Relaxed crystal structures

Fe3N (P6322), relaxed in PBE:
{"group": "P6_322", "cell": {"a": 4.648, "c": 4.308}, "sites": [["Fe", "6g", 0.3272, 0, 0], ["N", "2c", "1/3", "2/3", 0.25]]}
